Relaxed structures: Pm-3m Pd3Sn(110) on P63/mmc ZrNi3(10-10)

4 cells of Pd3Sn(110) on 4 of ZrNi3(10-10), with [1-11] along [1-213]; the film is strained by +2.4% and −3.1% in the plane and +0.3% along its normal. The learned potential PET-MAD placed the film on the substrate, for up to three pairs of terminations. DFT then relaxed up to 6 Å on each side of the interface, with the rest of the substrate held and the rest of the film rigid, and the same atoms of each slab alone.

The interface (72 Ni, 60 Pd, 20 Sn and 24 Zr atoms), relaxed in r2SCAN+rVV10:
176
Lattice="4.2634 5.2483 0 -8.5268 10.4966 0 0 0 40.32" pbc="T T F"
Ni -3.198 4.02 7.011
Ni 1.065 4.02 7.011
Ni -3.197 6.475 7.01
Ni 1.067 6.475 7.01
Ni -7.462 9.268 7.011
Ni -3.198 9.268 7.011
Ni -7.46 11.723 7.01
Ni -3.197 11.723 7.01
Ni -1.067 5.249 7.619
Ni 3.196 5.249 7.619
Ni -5.33 10.497 7.619
Ni -1.067 10.497 7.619
Zr -1.065 2.625 7.715
Zr -5.328 7.873 7.715
Zr -1.065 7.873 7.715
Zr -5.328 13.121 7.715
Zr -3.198 5.248 9.208
Zr 1.065 5.248 9.208
Zr -7.462 10.497 9.208
Zr -3.198 10.497 9.208
Ni 1.066 2.625 9.34
Ni -3.197 7.873 9.34
Ni 1.066 7.873 9.34
Ni -3.197 13.121 9.34
Ni -1.066 1.412 10.042
Ni -1.066 3.836 10.041
Ni -5.33 6.66 10.042
Ni -1.066 6.66 10.042
Ni -5.33 9.085 10.041
Ni -1.066 9.085 10.041
Ni -5.33 11.909 10.042
Ni -5.33 14.333 10.041
Ni 1.066 1.403 11.453
Ni 1.065 3.847 11.454
Ni -3.197 6.651 11.453
Ni 1.066 6.651 11.453
Ni -3.198 9.096 11.454
Ni 1.065 9.096 11.454
Ni -3.197 11.899 11.453
Ni -3.198 14.344 11.454
Ni -1.066 2.624 12.156
Ni -5.329 7.872 12.156
Ni -1.066 7.872 12.156
Ni -5.329 13.121 12.156
Zr -1.066 5.248 12.258
Zr 3.198 5.248 12.258
Zr -5.329 10.497 12.258
Zr -1.066 10.497 12.258
Zr 1.066 2.624 13.773
Zr -3.198 7.872 13.773
Zr 1.066 7.872 13.773
Zr -3.198 13.121 13.773
Ni -3.198 5.248 13.874
Ni 1.066 5.248 13.874
Ni -7.461 10.497 13.874
Ni -3.198 10.497 13.874
Ni -5.341 9.234 14.529
Ni -5.318 11.756 14.527
Ni -1.059 4.026 14.573
Ni 3.208 4.027 14.583
Ni -1.075 6.464 14.571
Ni 3.207 6.48 14.554
Ni -1.077 9.271 14.556
Ni -1.078 11.721 14.587
Ni -3.199 4.02 15.992
Ni 1.093 4.066 16.001
Ni -3.228 6.431 16.007
Ni 1.067 6.483 15.984
Ni -3.234 9.287 15.994
Ni -7.426 11.711 15.988
Ni -7.458 9.284 16.053
Ni -3.2 11.709 16.056
Ni -5.336 10.495 16.514
Ni -1.075 5.244 16.682
Ni 3.241 5.285 16.652
Ni -1.105 10.458 16.661
Zr -0.996 2.603 16.788
Zr -5.322 7.881 16.844
Zr -1.136 7.886 16.767
Zr -5.335 13.107 16.831
Ni 1.057 7.887 18.147
Zr 1.139 5.338 18.397
Zr -3.594 10.355 18.432
Zr -7.121 10.665 18.424
Ni -3.203 13.147 18.429
Zr -3.286 5.205 18.453
Ni 1.116 2.756 18.553
Ni -3.26 7.76 18.582
Ni 3.385 4.211 18.771
Ni -1.333 11.536 18.77
Ni -1.152 3.975 18.852
Ni -0.981 6.535 18.857
Ni -1.171 9.076 19.109
Ni -0.964 1.448 19.226
Ni -5.423 8.562 19.462
Ni -5.256 12.468 19.458
Pd 1.002 7.954 20.567
Pd -2.904 11.579 20.715
Pd 2.033 3.904 20.788
Pd -4.305 6.65 20.818
Pd -3.767 14.884 20.781
Pd -1.76 7.357 20.92
Pd -5.42 10.548 20.886
Pd -0.534 3.288 20.991
Sn 0.139 5.7 22
Pd 2.794 6.225 22.043
Sn -0.896 9.637 21.988
Sn 1.191 1.575 22.081
Pd -2.49 4.956 22.142
Pd -3.548 9.002 22.117
Sn -6.197 8.28 22.272
Pd -4.746 12.829 22.3
Pd 1.914 4.013 23.549
Pd 0.881 7.903 23.452
Pd -2.76 11.221 23.538
Pd -0.722 3.282 23.644
Pd -4.379 6.632 23.569
Pd -1.753 7.281 23.619
Pd -5.445 10.52 23.643
Pd -3.885 15.157 23.58
Pd 0.117 5.635 24.943
Sn 2.765 6.273 24.946
Pd -0.911 9.574 24.935
Pd 1.195 1.701 24.956
Sn -2.532 4.959 24.953
Pd -6.272 8.246 25.009
Sn -3.576 8.916 24.965
Sn -4.681 12.863 25.01
Pd -0.667 3.336 26.378
Pd 1.998 3.992 26.378
Pd -4.398 6.617 26.378
Pd -1.733 7.273 26.378
Pd 0.932 7.929 26.378
Pd -5.463 10.553 26.378
Pd -2.799 11.209 26.378
Pd -3.865 15.145 26.378
Sn 1.198 1.696 27.794
Pd -2.532 4.976 27.794
Sn 0.132 5.633 27.794
Pd 2.797 6.289 27.794
Sn -6.263 8.257 27.794
Pd -3.598 8.913 27.794
Sn -0.934 9.569 27.794
Pd -4.664 12.849 27.794
Pd -0.664 3.338 29.206
Pd 2.001 3.993 29.207
Pd -4.394 6.617 29.207
Pd -1.73 7.274 29.206
Pd 0.935 7.929 29.207
Pd -5.46 10.553 29.207
Pd -2.796 11.211 29.206
Pd -3.862 15.147 29.206
Pd 1.201 1.698 30.588
Sn -2.53 4.976 30.581
Pd 0.135 5.634 30.588
Sn 2.8 6.288 30.581
Pd -6.26 8.258 30.588
Sn -3.595 8.912 30.581
Pd -0.931 9.57 30.588
Sn -4.661 12.849 30.581
Pd -0.653 3.342 32.047
Pd 1.987 3.989 32.048
Pd -4.408 6.613 32.048
Pd -1.719 7.279 32.047
Pd 0.921 7.925 32.048
Pd -5.474 10.549 32.048
Pd -2.785 11.215 32.047
Pd -3.851 15.151 32.047
Sn 1.2 1.698 33.343
Pd -2.53 4.976 33.29
Sn 0.134 5.634 33.343
Pd 2.799 6.289 33.29
Sn -6.261 8.258 33.343
Pd -3.596 8.913 33.29
Sn -0.932 9.57 33.343
Pd -4.662 12.849 33.29

The strained slab of Pm-3m Pd3Sn(110) alone (60 Pd and 20 Sn atoms), relaxed in r2SCAN+rVV10:
80
Lattice="4.2634 5.2483 0 -8.5268 10.4966 0 0 0 25.6" pbc="T T F"
Pd -0.684 3.345 6.584
Pd 2 3.985 6.586
Pd -4.395 6.609 6.586
Pd -1.75 7.281 6.584
Pd 0.934 7.923 6.586
Pd -5.461 10.546 6.586
Pd -2.816 11.217 6.584
Pd -3.882 15.154 6.583
Sn 1.192 1.697 7.774
Sn 0.126 5.634 7.773
Sn -6.269 8.258 7.773
Sn -0.94 9.57 7.774
Pd -2.538 4.978 7.876
Pd 2.79 6.29 7.874
Pd -3.604 8.914 7.875
Pd -4.669 12.85 7.875
Pd -0.669 3.337 9.281
Pd 1.995 3.994 9.283
Pd -4.401 6.619 9.284
Pd -1.736 7.274 9.281
Pd 0.929 7.93 9.283
Pd -5.467 10.555 9.284
Pd -2.802 11.21 9.281
Pd -3.868 15.148 9.281
Pd 1.193 1.698 10.645
Pd 0.127 5.634 10.644
Pd -6.268 8.258 10.644
Pd -0.938 9.57 10.644
Sn -2.537 4.978 10.656
Sn 2.792 6.29 10.656
Sn -3.603 8.914 10.656
Sn -4.669 12.851 10.656
Pd -0.673 3.338 12.059
Pd 1.992 3.994 12.059
Pd -4.403 6.618 12.059
Pd -1.739 7.274 12.059
Pd 0.926 7.93 12.059
Pd -5.469 10.555 12.059
Pd -2.805 11.211 12.059
Pd -3.87 15.147 12.059
Sn 1.192 1.698 13.475
Pd -2.538 4.978 13.475
Sn 0.126 5.634 13.475
Pd 2.791 6.29 13.475
Sn -6.269 8.258 13.475
Pd -3.604 8.914 13.475
Sn -0.939 9.57 13.475
Pd -4.67 12.851 13.475
Pd -0.67 3.34 14.886
Pd 1.995 3.995 14.887
Pd -4.4 6.619 14.887
Pd -1.736 7.276 14.886
Pd 0.929 7.931 14.887
Pd -5.466 10.555 14.887
Pd -2.802 11.212 14.886
Pd -3.868 15.149 14.886
Pd 1.195 1.7 16.269
Sn -2.535 4.978 16.262
Pd 0.129 5.636 16.269
Sn 2.794 6.29 16.262
Pd -6.266 8.26 16.269
Sn -3.601 8.914 16.262
Pd -0.937 9.572 16.269
Sn -4.667 12.85 16.262
Pd -0.659 3.344 17.728
Pd 1.982 3.99 17.728
Pd -4.414 6.614 17.728
Pd -1.725 7.28 17.728
Pd 0.916 7.927 17.728
Pd -5.479 10.551 17.728
Pd -2.791 11.216 17.728
Pd -3.856 15.153 17.728
Sn 1.194 1.699 19.024
Pd -2.536 4.978 18.97
Sn 0.128 5.636 19.024
Pd 2.793 6.29 18.97
Sn -6.267 8.26 19.024
Pd -3.602 8.914 18.97
Sn -0.938 9.572 19.024
Pd -4.668 12.851 18.97

The interface (72 Ni, 60 Pd, 20 Sn and 24 Zr atoms), relaxed in r2SCAN+rVV10:
176
Lattice="4.2634 5.2483 0 -8.5268 10.4966 0 0 0 40.32" pbc="T T F"
Zr 1.069 2.626 6.967
Zr -3.194 7.874 6.967
Zr 1.069 7.874 6.967
Zr -3.194 13.122 6.967
Ni -3.198 5.248 7.132
Ni 1.066 5.249 7.132
Ni -7.461 10.497 7.132
Ni -3.198 10.497 7.132
Ni -1.065 4.05 7.683
Ni 3.198 4.05 7.683
Ni -1.063 6.449 7.682
Ni 3.2 6.449 7.682
Ni -5.329 9.299 7.683
Ni -1.065 9.299 7.683
Ni -5.327 11.697 7.682
Ni -1.063 11.697 7.682
Ni -3.196 3.999 9.151
Ni 1.068 3.999 9.151
Ni -3.195 6.501 9.152
Ni 1.068 6.501 9.152
Ni -7.459 9.248 9.151
Ni -3.196 9.248 9.151
Ni -7.458 11.749 9.152
Ni -3.195 11.749 9.152
Zr -1.064 2.626 9.881
Ni -1.065 5.25 9.855
Ni 3.198 5.25 9.855
Zr -5.328 7.874 9.881
Zr -1.064 7.874 9.881
Ni -5.329 10.498 9.855
Ni -1.065 10.498 9.855
Zr -5.328 13.122 9.881
Ni 1.066 2.625 11.538
Zr -3.197 5.248 11.461
Zr 1.066 5.248 11.461
Ni -3.197 7.873 11.538
Ni 1.066 7.873 11.538
Zr -7.46 10.497 11.461
Zr -3.197 10.497 11.461
Ni -3.197 13.122 11.538
Ni -1.066 1.4 12.244
Ni -1.066 3.848 12.244
Ni -5.329 6.648 12.244
Ni -1.066 6.648 12.244
Ni -5.329 9.097 12.244
Ni -1.066 9.097 12.244
Ni -5.329 11.896 12.244
Ni -5.329 14.345 12.244
Ni 1.066 1.4 13.658
Ni 1.066 3.848 13.658
Ni -3.198 6.648 13.658
Ni 1.066 6.648 13.658
Ni -3.198 9.097 13.658
Ni 1.066 9.097 13.658
Ni -3.198 11.896 13.658
Ni -3.198 14.345 13.658
Ni -1.08 2.622 14.352
Zr -1.083 5.241 14.444
Zr 3.2 5.242 14.437
Ni -5.326 7.878 14.367
Ni -1.075 7.874 14.365
Ni -5.323 13.117 14.355
Zr -5.328 10.503 14.466
Zr -1.065 10.504 14.473
Zr 1.052 2.593 15.966
Ni 1.057 5.232 15.998
Zr -3.208 7.882 16.045
Zr 1.046 7.885 16.017
Zr -3.189 13.127 16.02
Ni -3.211 5.253 16.12
Ni -7.473 10.492 16.068
Ni -3.202 10.512 16.086
Ni 3.179 3.967 16.723
Ni -1.08 6.44 16.73
Ni 3.183 6.487 16.719
Ni -1.102 3.983 16.78
Ni -5.334 9.301 16.779
Ni -1.067 9.297 16.791
Ni -1.078 11.739 16.824
Ni -5.341 11.77 16.803
Ni 1.002 3.991 18.076
Ni 1.058 6.387 18.142
Ni -7.531 9.335 18.239
Ni -3.179 9.296 18.247
Ni -7.481 11.69 18.22
Ni -3.207 11.739 18.194
Ni -3.16 4.06 18.315
Ni -3.226 6.47 18.287
Ni 3.066 5.221 18.691
Ni -1.016 5.229 18.839
Ni -5.253 10.536 18.836
Zr -0.998 7.793 18.859
Ni -1.107 10.493 18.916
Zr -5.407 8.01 18.998
Zr -1.04 2.504 19.053
Zr -5.463 13.23 19.164
Pd 1.058 4.631 20.479
Pd -2.878 7.781 20.689
Pd -6.598 11.289 20.718
Pd -3.755 11.757 20.684
Pd -0.036 9.034 20.855
Pd -1.671 4.146 20.983
Pd 3.72 5.254 20.97
Pd -5.244 6.618 21.068
Pd -4.857 9.388 21.764
Sn -0.818 6.441 21.999
Pd 1.747 6.945 21.969
Pd -5.744 13.446 22.132
Sn -3.095 13.977 22.128
Sn 0.134 2.389 22.177
Sn -2.228 9.965 22.216
Pd -3.32 5.652 22.541
Pd 0.84 4.665 23.453
Pd -6.604 11.077 23.5
Pd -3.941 11.713 23.532
Pd 3.498 5.259 23.647
Pd -5.555 7.253 23.64
Pd -0.197 8.534 23.585
Pd -1.739 3.778 23.686
Pd -2.929 7.989 23.667
Pd -1.024 6.214 24.916
Pd 0.146 2.277 24.994
Sn 1.655 6.848 24.993
Sn -4.772 9.524 24.994
Pd -2.057 10.198 25.02
Sn -5.793 13.431 24.982
Pd -3.169 14.088 24.98
Sn -3.672 5.556 25.112
Pd -1.797 3.926 26.404
Pd 0.867 4.583 26.404
Pd 3.532 5.239 26.404
Pd -5.528 7.207 26.404
Pd -2.863 7.863 26.404
Pd -0.198 8.519 26.404
Pd -6.594 11.143 26.404
Pd -3.929 11.799 26.404
Sn 0.068 2.286 27.82
Pd -3.662 5.566 27.82
Sn -0.998 6.223 27.82
Pd 1.667 6.879 27.82
Pd -4.728 9.503 27.82
Sn -2.064 10.159 27.82
Pd -5.794 13.439 27.82
Sn -3.13 14.095 27.82
Pd -1.795 3.928 29.231
Pd 0.871 4.583 29.233
Pd 3.535 5.24 29.231
Pd -5.524 7.207 29.233
Pd -2.86 7.865 29.231
Pd -0.195 8.519 29.233
Pd -6.59 11.143 29.233
Pd -3.926 11.801 29.231
Pd 0.07 2.288 30.614
Sn -3.66 5.566 30.607
Pd -0.995 6.224 30.614
Sn 1.67 6.878 30.607
Sn -4.726 9.503 30.607
Pd -2.061 10.16 30.614
Sn -5.792 13.439 30.607
Pd -3.127 14.096 30.614
Pd -1.783 3.932 32.073
Pd 0.857 4.579 32.074
Pd 3.546 5.245 32.073
Pd -5.538 7.203 32.074
Pd -2.849 7.869 32.073
Pd -0.209 8.515 32.074
Pd -6.604 11.139 32.074
Pd -3.915 11.805 32.073
Pd -3.66 5.566 33.316
Pd 1.669 6.879 33.316
Pd -4.726 9.503 33.316
Pd -5.792 13.439 33.316
Sn 0.07 2.288 33.369
Sn -0.996 6.224 33.369
Sn -2.062 10.16 33.369
Sn -3.128 14.096 33.369

The interface (72 Ni, 60 Pd, 20 Sn and 24 Zr atoms), relaxed in r2SCAN+rVV10:
176
Lattice="4.2634 5.2483 0 -8.5268 10.4966 0 0 0 40.32" pbc="T T F"
Zr 1.069 2.626 6.658
Zr -3.194 7.874 6.658
Zr 1.069 7.874 6.658
Zr -3.194 13.122 6.658
Ni -3.198 5.248 6.822
Ni 1.066 5.249 6.822
Ni -7.461 10.497 6.822
Ni -3.198 10.497 6.822
Ni -1.065 4.05 7.374
Ni 3.198 4.05 7.374
Ni -1.063 6.449 7.373
Ni 3.2 6.449 7.373
Ni -5.329 9.299 7.374
Ni -1.065 9.299 7.374
Ni -5.327 11.697 7.373
Ni -1.063 11.697 7.373
Ni -3.196 3.999 8.842
Ni 1.068 3.999 8.842
Ni -3.195 6.501 8.842
Ni 1.068 6.501 8.842
Ni -7.459 9.248 8.842
Ni -3.196 9.248 8.842
Ni -7.458 11.749 8.842
Ni -3.195 11.749 8.842
Ni -1.065 5.25 9.546
Ni 3.198 5.25 9.546
Ni -5.329 10.498 9.546
Ni -1.065 10.498 9.546
Zr -1.064 2.626 9.572
Zr -5.328 7.874 9.572
Zr -1.064 7.874 9.572
Zr -5.328 13.122 9.572
Ni 1.066 2.625 11.229
Zr -3.197 5.248 11.152
Zr 1.066 5.248 11.152
Ni -3.197 7.873 11.229
Ni 1.066 7.873 11.229
Zr -7.46 10.497 11.152
Zr -3.197 10.497 11.152
Ni -3.197 13.122 11.229
Ni -1.066 1.4 11.935
Ni -1.066 3.848 11.935
Ni -5.329 6.648 11.935
Ni -1.066 6.648 11.935
Ni -5.329 9.097 11.935
Ni -1.066 9.097 11.935
Ni -5.329 11.896 11.935
Ni -5.329 14.345 11.935
Ni 1.066 1.4 13.349
Ni 1.066 3.848 13.349
Ni -3.198 6.648 13.349
Ni 1.066 6.648 13.349
Ni -3.198 9.097 13.349
Ni 1.066 9.097 13.349
Ni -3.198 11.896 13.349
Ni -3.198 14.345 13.349
Ni -1.056 2.62 14.044
Ni -5.334 7.876 14.048
Ni -1.068 7.873 14.043
Zr -1.067 5.244 14.147
Zr 3.202 5.238 14.145
Zr -1.067 10.504 14.149
Ni -5.329 13.119 14.053
Zr -5.328 10.503 14.158
Zr 1.077 2.625 15.711
Ni -3.193 5.244 15.74
Ni 1.068 5.233 15.71
Zr -3.206 7.872 15.676
Zr 1.075 7.874 15.656
Ni -7.455 10.487 15.71
Ni -3.198 10.534 15.739
Zr -3.2 13.119 15.716
Ni -1.056 4.019 16.518
Ni 3.189 4.013 16.518
Ni -1.072 6.46 16.491
Ni 3.212 6.45 16.479
Ni -5.326 9.293 16.513
Ni -1.053 9.27 16.468
Ni -5.322 11.732 16.547
Ni -1.073 11.745 16.512
Ni 1.074 6.461 17.74
Ni -3.189 9.345 17.745
Ni -3.182 3.995 17.848
Ni -7.438 9.281 17.825
Ni -7.475 11.62 17.828
Ni 1.053 4.118 17.917
Ni -3.17 6.42 17.85
Ni -3.215 11.785 18.002
Ni -1.13 10.504 18.556
Zr -0.991 2.553 18.722
Ni -1.047 5.224 18.691
Ni 3.242 5.218 18.693
Zr -1.057 7.86 18.723
Ni -5.316 10.506 18.72
Zr -5.197 7.897 18.794
Zr -5.552 13.125 18.801
Pd -3.437 5.187 20.087
Pd 1.094 6.463 20.146
Pd -3.004 9.613 20.134
Pd -3.297 13.864 20.182
Pd -7.282 11.473 20.372
Pd 0.493 3.822 20.608
Pd -1.621 11.864 21.108
Sn -4.488 11.483 21.222
Sn 3.154 4.93 21.265
Pd -0.645 8.236 21.327
Sn -2.118 3.409 21.454
Sn -3.247 7.39 21.454
Pd -5.121 9.109 22.406
Pd -1.333 5.748 22.496
Pd -6.192 13.127 22.488
Pd -0.254 1.845 22.651
Pd -4.052 5.159 22.814
Pd 1.282 6.428 22.819
Pd -2.456 9.761 22.819
Pd -3.487 13.672 22.8
Sn -6.973 10.726 24.024
Pd -4.387 11.356 24.032
Pd -2.146 3.519 24.137
Sn 0.501 4.141 24.071
Pd 3.165 4.805 24.085
Sn -1.67 12.073 24.074
Pd -3.251 7.452 24.154
Sn -0.584 8.087 24.157
Pd -5.161 9.081 25.439
Pd -0.311 1.851 25.495
Pd -1.359 5.805 25.453
Pd -6.202 13.008 25.454
Pd -3.549 13.648 25.542
Pd -4.051 5.141 25.553
Pd 1.3 6.454 25.552
Pd -2.483 9.764 25.552
Sn -2.19 3.503 26.91
Pd 0.475 4.159 26.91
Sn 3.139 4.815 26.91
Sn -3.256 7.44 26.91
Pd -0.591 8.096 26.91
Pd -6.986 10.72 26.91
Sn -4.322 11.376 26.91
Pd -1.657 12.032 26.91
Pd -0.325 1.863 28.326
Pd -4.055 5.143 28.326
Pd -1.391 5.799 28.326
Pd 1.274 6.455 28.326
Pd -5.121 9.079 28.326
Pd -2.457 9.736 28.326
Pd -6.187 13.016 28.326
Pd -3.522 13.672 28.326
Pd -2.177 3.508 29.747
Sn 0.455 4.149 29.71
Pd 3.152 4.82 29.747
Pd -3.243 7.444 29.747
Sn -0.611 8.086 29.71
Sn -7.006 10.71 29.71
Pd -4.309 11.38 29.747
Sn -1.677 12.022 29.71
Pd -4.116 5.13 31.04
Pd 1.213 6.442 31.04
Pd -5.182 9.066 31.04
Pd -6.248 13.003 31.04
Pd -0.403 1.842 31.236
Pd -1.469 5.779 31.236
Pd -2.534 9.715 31.236
Pd -3.6 13.651 31.236
Pd 0.483 4.154 32.431
Pd -0.583 8.091 32.431
Pd -6.978 10.715 32.431
Pd -1.649 12.027 32.431
Sn -2.141 3.527 32.6
Sn 3.189 4.839 32.6
Sn -3.206 7.463 32.6
Sn -4.272 11.399 32.6
Pd -3.951 5.167 33.687
Pd 1.378 6.479 33.687
Pd -5.017 9.103 33.687
Pd -6.083 13.039 33.687

The strained slab of Pm-3m Pd3Sn(110) alone (60 Pd and 20 Sn atoms), relaxed in r2SCAN+rVV10:
80
Lattice="4.2634 5.2483 0 -8.5268 10.4966 0 0 0 26.88" pbc="T T F"
Pd -4.006 5.156 6.656
Pd 1.393 6.511 6.706
Pd -2.5 9.736 6.66
Pd -3.612 13.641 6.703
Sn -2.145 3.553 7.804
Sn 3.151 4.825 7.811
Sn -3.245 7.444 7.796
Sn -4.346 11.353 7.805
Pd 0.477 4.2 7.923
Pd -0.59 8.095 7.874
Pd -6.966 10.702 7.926
Pd -1.639 12.048 7.875
Pd -0.349 1.869 9.146
Pd -1.436 5.819 9.144
Pd -5.048 9.078 9.137
Pd -6.143 13.033 9.152
Pd -4.055 5.142 9.318
Pd 1.233 6.483 9.34
Pd -2.429 9.753 9.322
Pd -3.458 13.664 9.337
Pd -2.15 3.521 10.637
Sn 0.495 4.15 10.645
Pd 3.151 4.826 10.614
Pd -3.247 7.449 10.642
Sn -6.985 10.747 10.646
Pd -4.341 11.376 10.633
Sn -0.58 8.096 10.656
Sn -1.648 12.049 10.656
Pd -0.306 1.862 12.025
Pd -1.362 5.81 12.021
Pd -5.131 9.088 12.023
Pd -6.185 13.036 12.031
Pd -4.038 5.15 12.073
Pd 1.3 6.467 12.082
Pd -2.457 9.747 12.071
Pd -3.529 13.677 12.077
Sn -2.182 3.512 13.453
Pd 0.483 4.168 13.453
Sn 3.147 4.824 13.453
Sn -3.248 7.449 13.453
Pd -0.583 8.104 13.453
Pd -6.978 10.729 13.453
Sn -4.314 11.385 13.453
Pd -1.649 12.041 13.453
Pd -0.317 1.872 14.869
Pd -4.047 5.152 14.869
Pd -1.383 5.808 14.869
Pd 1.282 6.464 14.869
Pd -5.113 9.088 14.869
Pd -2.449 9.745 14.869
Pd -6.179 13.025 14.869
Pd -3.514 13.681 14.869
Pd -2.169 3.517 16.291
Sn 0.463 4.158 16.253
Pd 3.16 4.829 16.291
Pd -3.235 7.453 16.291
Sn -0.603 8.095 16.253
Sn -6.998 10.719 16.253
Pd -4.301 11.389 16.291
Sn -1.669 12.031 16.253
Pd -4.108 5.139 17.583
Pd 1.221 6.451 17.583
Pd -5.174 9.075 17.583
Pd -6.24 13.012 17.583
Pd -0.395 1.851 17.78
Pd -1.461 5.788 17.78
Pd -2.526 9.724 17.78
Pd -3.592 13.66 17.78
Pd 0.491 4.163 18.974
Pd -0.575 8.1 18.974
Pd -6.97 10.724 18.974
Pd -1.641 12.036 18.974
Sn -2.133 3.536 19.143
Sn 3.197 4.848 19.143
Sn -3.198 7.472 19.143
Sn -4.264 11.409 19.143
Pd -3.943 5.176 20.23
Pd 1.386 6.488 20.23
Pd -5.009 9.112 20.23
Pd -6.075 13.048 20.23
